Relaxed structures from a DFT study of Rh(acac) adsorbed on Al/Rh-terminated RhAl(110)

They can include metastable forms and reference structures, such as a clean host or a free molecule. Learned potentials proposed many of the starting structures, and made any amorphous part.

A slab (Al32C5H7O2Rh33), relaxed in rev-vdW-DF2 with the first 32 atoms held:
79
Lattice="10.3569 0 0 -3.4523 9.7646 0 0 0 25" pbc="T T F"
Rh 0.863 1.221 6
Al 3.452 1.221 6
Rh 6.042 1.221 6
Al 8.631 1.221 6
Al 0 3.662 6
Rh 2.589 3.662 6
Al 5.178 3.662 6
Rh 7.768 3.662 6
Rh -0.863 6.103 6
Al 1.726 6.103 6
Rh 4.315 6.103 6
Al 6.905 6.103 6
Al -1.726 8.544 6
Rh 0.863 8.544 6
Al 3.452 8.544 6
Rh 6.042 8.544 6
Al 0 0 8.114
Rh 2.589 0 8.114
Al 5.178 0 8.114
Rh 7.768 0 8.114
Rh -0.863 2.441 8.114
Al 1.726 2.441 8.114
Rh 4.315 2.441 8.114
Al 6.905 2.441 8.114
Al -1.726 4.882 8.114
Rh 0.863 4.882 8.114
Al 3.452 4.882 8.114
Rh 6.042 4.882 8.114
Rh -2.589 7.324 8.114
Al 0 7.324 8.114
Rh 2.589 7.324 8.114
Al 5.179 7.324 8.114
Rh 0.87 1.209 10.193
Rh 6.046 1.225 10.153
Al -0.01 3.654 10.238
Rh 2.6 3.659 10.186
Rh 7.765 3.655 10.193
Rh -0.858 6.11 10.195
Al 1.731 6.1 10.24
Rh 4.319 6.106 10.193
Al 6.911 6.097 10.249
Rh 0.84 8.533 10.212
Rh 6.047 8.546 10.202
Al 3.435 1.226 10.262
Al 8.626 1.214 10.266
Al 5.187 3.665 10.251
Al 3.477 8.538 10.255
Al -1.729 8.553 10.276
Rh 0.862 4.868 12.223
Al 1.735 9.74 12.166
Rh -0.863 2.439 12.262
Rh 4.307 2.47 12.255
Rh 6.06 4.882 12.263
Rh 2.693 7.228 12.255
Rh -2.574 7.305 12.264
Rh 4.319 9.757 12.296
Al 10.331 0.004 12.439
Rh 2.523 0.062 12.373
Al 1.702 2.465 12.397
Al 3.482 4.846 12.424
Al -1.719 4.869 12.428
Al 6.928 2.437 12.463
Al -0.005 7.339 12.453
Al 5.215 7.32 12.451
O 1.163 7.784 13.884
Rh 5.647 1.028 14.175
C 1.075 8.968 14.568
C -0.332 9.479 14.579
H -1.08 8.721 14.857
C 2.977 0.991 15.22
O 3.978 1.772 15.299
H 0.857 0.771 15.6
H 2.93 9.659 15.644
H 1.464 2.457 15.653
C 1.995 9.013 15.781
C 1.7 1.41 15.891
H 2.416 8.009 15.94
H 1.486 9.384 16.679
H 1.84 1.345 16.983

A slab (Al32C5H7O2Rh33), relaxed in rev-vdW-DF2 with the first 32 atoms held:
79
Lattice="10.3569 0 0 -3.4523 9.7646 0 0 0 25" pbc="T T F"
Rh 0.863 1.221 6
Al 3.452 1.221 6
Rh 6.042 1.221 6
Al 8.631 1.221 6
Al 0 3.662 6
Rh 2.589 3.662 6
Al 5.178 3.662 6
Rh 7.768 3.662 6
Rh -0.863 6.103 6
Al 1.726 6.103 6
Rh 4.315 6.103 6
Al 6.905 6.103 6
Al -1.726 8.544 6
Rh 0.863 8.544 6
Al 3.452 8.544 6
Rh 6.042 8.544 6
Al 0 0 8.114
Rh 2.589 0 8.114
Al 5.178 0 8.114
Rh 7.768 0 8.114
Rh -0.863 2.441 8.114
Al 1.726 2.441 8.114
Rh 4.315 2.441 8.114
Al 6.905 2.441 8.114
Al -1.726 4.882 8.114
Rh 0.863 4.882 8.114
Al 3.452 4.882 8.114
Rh 6.042 4.882 8.114
Rh -2.589 7.324 8.114
Al 0 7.324 8.114
Rh 2.589 7.324 8.114
Al 5.179 7.324 8.114
Rh 0.867 1.217 10.179
Rh 6.032 1.217 10.167
Al 8.633 1.203 10.244
Al 0.005 3.665 10.237
Rh 2.587 3.658 10.191
Rh 7.77 3.685 10.216
Rh -0.87 6.101 10.194
Al 1.717 6.106 10.246
Rh 4.317 6.1 10.192
Al 6.904 6.109 10.246
Rh 6.038 8.548 10.18
Al -1.719 8.55 10.234
Rh 0.863 8.552 10.201
Al 3.452 1.227 10.266
Al 5.162 3.669 10.259
Al 3.447 8.544 10.258
Rh -0.821 2.433 12.23
Al 6.952 2.453 12.22
Rh -2.587 7.351 12.222
Rh 4.309 2.454 12.279
Rh 0.834 4.887 12.255
Rh 5.951 4.985 12.271
Rh 2.573 7.3 12.258
Rh 4.311 9.728 12.275
Rh -0.883 9.763 12.261
Al 1.747 2.448 12.428
Al 3.404 4.871 12.423
Al -0.015 7.317 12.443
Al 5.156 7.369 12.409
Al 6.891 9.763 12.427
Al 1.674 9.709 12.493
Al -1.726 4.885 12.566
O 7.441 4.577 14.057
Rh 6.141 1.423 14.15
H 9.187 2.594 14.65
C 7.318 3.582 14.931
H 5.217 3.945 15.195
C 6.023 3.238 15.409
C 8.608 3.072 15.478
H -1.145 3.93 15.817
C 5.742 2.072 16.226
O 6.592 1.101 16.294
H 8.468 2.334 16.274
H 3.701 2.687 16.607
H 4.068 0.963 16.964
C 4.454 1.99 16.996
H 4.651 2.245 18.051

A slab (Al32C5H7O2Rh33), relaxed in rev-vdW-DF2 with the first 32 atoms held:
79
Lattice="10.3569 0 0 -3.4523 9.7646 0 0 0 25" pbc="T T F"
Rh 0.863 1.221 6
Al 3.452 1.221 6
Rh 6.042 1.221 6
Al 8.631 1.221 6
Al 0 3.662 6
Rh 2.589 3.662 6
Al 5.178 3.662 6
Rh 7.768 3.662 6
Rh -0.863 6.103 6
Al 1.726 6.103 6
Rh 4.315 6.103 6
Al 6.905 6.103 6
Al -1.726 8.544 6
Rh 0.863 8.544 6
Al 3.452 8.544 6
Rh 6.042 8.544 6
Al 0 0 8.114
Rh 2.589 0 8.114
Al 5.178 0 8.114
Rh 7.768 0 8.114
Rh -0.863 2.441 8.114
Al 1.726 2.441 8.114
Rh 4.315 2.441 8.114
Al 6.905 2.441 8.114
Al -1.726 4.882 8.114
Rh 0.863 4.882 8.114
Al 3.452 4.882 8.114
Rh 6.042 4.882 8.114
Rh -2.589 7.324 8.114
Al 0 7.324 8.114
Rh 2.589 7.324 8.114
Al 5.179 7.324 8.114
Rh 0.905 1.21 10.238
Rh 6.04 1.23 10.187
Al 8.63 1.213 10.247
Rh 2.591 3.639 10.211
Al -0.001 3.666 10.234
Al 5.181 3.656 10.243
Rh 7.769 3.66 10.18
Rh -0.874 6.105 10.185
Al 1.728 6.097 10.221
Rh 4.327 6.1 10.178
Al 3.466 8.548 10.249
Rh 6.057 8.543 10.181
Rh 0.85 8.554 10.195
Al 3.449 1.205 10.27
Al 6.911 6.101 10.25
Al -1.715 8.534 10.275
Rh -0.846 2.456 12.236
Rh 6.056 4.843 12.248
Rh 0.876 4.896 12.229
Rh 2.576 7.294 12.236
Al 0.053 0.058 12.333
Rh 4.377 2.37 12.256
Rh -2.562 7.282 12.269
Rh 4.326 9.748 12.272
Al 6.937 2.411 12.415
Al -1.705 4.873 12.421
Al 3.457 4.888 12.37
Al 5.121 7.22 12.396
Al 0.018 7.268 12.406
Rh -0.704 9.674 12.445
Al 1.837 9.71 12.365
Al 1.686 2.543 12.528
O 2.822 2.356 14.049
Rh 6.06 8.558 14.068
H 1.021 0.691 14.522
C 3.1 1.109 14.511
C 2.005 0.206 14.592
H 5.053 1.819 15.031
H 4.845 0.076 15.338
H 0.469 7.926 15.334
C -1.557 8.695 15.28
C 4.343 1.049 15.36
O -2.692 8.141 15.354
C -0.421 7.999 15.976
H -0.744 6.99 16.258
H 4.055 1.263 16.405
H -0.132 8.552 16.884

A slab (Al32C5H7O2Rh33), relaxed in rev-vdW-DF2 with the first 32 atoms held:
79
Lattice="10.3569 0 0 -3.4523 9.7646 0 0 0 25" pbc="T T F"
Rh 0.863 1.221 6
Al 3.452 1.221 6
Rh 6.042 1.221 6
Al 8.631 1.221 6
Al 0 3.662 6
Rh 2.589 3.662 6
Al 5.178 3.662 6
Rh 7.768 3.662 6
Rh -0.863 6.103 6
Al 1.726 6.103 6
Rh 4.315 6.103 6
Al 6.905 6.103 6
Al -1.726 8.544 6
Rh 0.863 8.544 6
Al 3.452 8.544 6
Rh 6.042 8.544 6
Al 0 0 8.114
Rh 2.589 0 8.114
Al 5.178 0 8.114
Rh 7.768 0 8.114
Rh -0.863 2.441 8.114
Al 1.726 2.441 8.114
Rh 4.315 2.441 8.114
Al 6.905 2.441 8.114
Al -1.726 4.882 8.114
Rh 0.863 4.882 8.114
Al 3.452 4.882 8.114
Rh 6.042 4.882 8.114
Rh -2.589 7.324 8.114
Al 0 7.324 8.114
Rh 2.589 7.324 8.114
Al 5.179 7.324 8.114
Rh 0.862 1.205 10.222
Rh 6.032 1.226 10.182
Al 8.636 1.22 10.228
Al 0.004 3.666 10.237
Rh 2.589 3.665 10.179
Al 5.178 3.672 10.232
Rh 7.768 3.662 10.177
Rh -0.86 6.106 10.192
Rh 4.316 6.101 10.176
Al 6.899 6.1 10.23
Rh 0.861 8.547 10.193
Al 3.442 8.525 10.242
Rh 6.041 8.552 10.202
Al 3.441 1.217 10.258
Al 1.733 6.106 10.263
Al -1.725 8.553 10.268
Rh 7.745 0.011 12.202
Rh 4.314 2.5 12.242
Rh 9.471 2.469 12.222
Rh 6.038 4.886 12.248
Rh 7.717 7.303 12.235
Rh 2.576 0.022 12.292
Rh 0.863 4.858 12.26
Rh 2.59 7.312 12.274
Al 5.212 0.109 12.395
Al 1.734 2.453 12.377
Al 6.896 2.48 12.391
Al 3.455 4.923 12.447
Al 8.613 4.875 12.436
Al -0.08 7.241 12.423
Al 5.139 7.299 12.414
Al 6.889 9.743 12.594
Rh 0.987 8.493 14.097
O 9.972 0.4 14.362
H -1.616 9.103 14.605
C 0.432 0.713 15.342
C 1.681 0.112 15.37
H 0.026 2.751 15.762
O 0.478 9.53 15.823
C 2.84 0.337 16.154
C -0.101 1.769 16.257
H 9.176 1.614 16.383
H 2.698 2.275 17.076
H 0.388 1.8 17.234
C 2.911 1.233 17.361
H 3.919 1.18 17.784
H 2.178 0.939 18.126

A slab (Al32C5H7O2Rh33), relaxed in rev-vdW-DF2 with the first 32 atoms held:
79
Lattice="10.3569 0 0 -3.4523 9.7646 0 0 0 25" pbc="T T F"
Rh 0.863 1.221 6
Al 3.452 1.221 6
Rh 6.042 1.221 6
Al 8.631 1.221 6
Al 0 3.662 6
Rh 2.589 3.662 6
Al 5.178 3.662 6
Rh 7.768 3.662 6
Rh -0.863 6.103 6
Al 1.726 6.103 6
Rh 4.315 6.103 6
Al 6.905 6.103 6
Al -1.726 8.544 6
Rh 0.863 8.544 6
Al 3.452 8.544 6
Rh 6.042 8.544 6
Al 0 0 8.114
Rh 2.589 0 8.114
Al 5.178 0 8.114
Rh 7.768 0 8.114
Rh -0.863 2.441 8.114
Al 1.726 2.441 8.114
Rh 4.315 2.441 8.114
Al 6.905 2.441 8.114
Al -1.726 4.882 8.114
Rh 0.863 4.882 8.114
Al 3.452 4.882 8.114
Rh 6.042 4.882 8.114
Rh -2.589 7.324 8.114
Al 0 7.324 8.114
Rh 2.589 7.324 8.114
Al 5.179 7.324 8.114
Rh 0.863 1.22 10.183
Rh 6.042 1.22 10.198
Al 0.002 3.664 10.238
Rh 2.587 3.663 10.181
Rh 7.766 3.659 10.196
Rh -0.863 6.103 10.184
Al 1.724 6.1 10.238
Rh 4.316 6.102 10.183
Al 6.907 6.105 10.238
Al -1.728 8.541 10.238
Rh 0.865 8.546 10.195
Rh 6.044 8.542 10.181
Al 3.455 1.231 10.263
Al 8.63 1.21 10.262
Al 5.169 3.656 10.264
Al 3.462 8.549 10.262
Rh -0.826 2.454 12.246
Rh 0.867 4.879 12.249
Rh 6.042 4.921 12.247
Rh 2.589 7.284 12.245
Rh 7.764 7.326 12.249
Rh -0.9 9.751 12.246
Rh 4.311 2.445 12.278
Rh 4.323 9.76 12.274
Al 1.746 2.449 12.421
Al 6.968 2.533 12.433
Al -1.712 4.903 12.432
Al 3.451 4.861 12.422
Al -0.015 7.302 12.431
Al 5.18 7.343 12.419
Al 1.66 9.673 12.428
Al 6.886 9.756 12.419
Rh 6.051 1.207 14.13
O 7.255 0.326 15.525
O 4.858 2.016 15.576
C 7.078 0.404 16.792
C 5.029 1.849 16.836
H 4.622 8.35 17.322
H 9.109 0.019 17.352
C 6.051 1.104 17.447
H 2.998 2.159 17.436
H 3.997 3.618 17.459
C 4.651 9.414 17.602
C 3.997 2.543 17.691
H 6.048 1.067 18.535
H 4.485 9.511 18.681
H 4.178 2.401 18.762

A slab (Al32C5H7O2Rh33), relaxed in rev-vdW-DF2 with the first 32 atoms held:
79
Lattice="10.3569 0 0 -3.4523 9.7646 0 0 0 25" pbc="T T F"
Rh 0.863 1.221 6
Al 3.452 1.221 6
Rh 6.042 1.221 6
Al 8.631 1.221 6
Al 0 3.662 6
Rh 2.589 3.662 6
Al 5.178 3.662 6
Rh 7.768 3.662 6
Rh -0.863 6.103 6
Al 1.726 6.103 6
Rh 4.315 6.103 6
Al 6.905 6.103 6
Al -1.726 8.544 6
Rh 0.863 8.544 6
Al 3.452 8.544 6
Rh 6.042 8.544 6
Al 0 0 8.114
Rh 2.589 0 8.114
Al 5.178 0 8.114
Rh 7.768 0 8.114
Rh -0.863 2.441 8.114
Al 1.726 2.441 8.114
Rh 4.315 2.441 8.114
Al 6.905 2.441 8.114
Al -1.726 4.882 8.114
Rh 0.863 4.882 8.114
Al 3.452 4.882 8.114
Rh 6.042 4.882 8.114
Rh -2.589 7.324 8.114
Al 0 7.324 8.114
Rh 2.589 7.324 8.114
Al 5.179 7.324 8.114
Rh 0.873 1.225 10.185
Al 3.47 1.23 10.225
Rh 6.036 1.223 10.207
Rh 2.589 3.672 10.188
Al 5.188 3.672 10.234
Rh 7.782 3.66 10.194
Rh -0.866 6.103 10.196
Al 1.72 6.115 10.24
Rh 4.317 6.102 10.181
Al 6.894 6.088 10.228
Al -1.744 8.52 10.205
Al 3.432 8.547 10.237
Rh 6.028 8.548 10.186
Rh 0.842 8.552 10.227
Al 8.639 1.227 10.252
Al -0.004 3.657 10.265
Rh 2.515 0.008 12.143
Rh 7.713 0.008 12.238
Rh 4.303 2.498 12.216
Rh 2.568 7.348 12.242
Rh 7.718 7.286 12.203
Rh -0.852 2.426 12.305
Rh 0.851 4.924 12.258
Rh 6.041 4.883 12.257
Al 1.745 2.544 12.404
Al 6.943 2.463 12.386
Al 3.45 4.928 12.422
Al 8.633 4.864 12.444
Al 5.135 7.314 12.416
Al 6.797 9.718 12.416
Al -0.002 7.303 12.546
Al 1.711 9.76 12.68
O -0.226 8.632 13.902
O 4.86 1.007 14.246
Rh 1.133 1.073 14.187
H -2.499 7.558 14.774
C -1.079 9.175 14.838
C 4.042 1.287 15.226
H 4.623 3.332 15.403
C 2.866 0.571 15.541
C -1.967 8.172 15.525
C 4.459 2.46 16.059
H -1.353 7.494 16.145
H -2.716 8.657 16.168
H 2.415 0.808 16.509
H 5.425 2.242 16.541
H 3.715 2.714 16.824
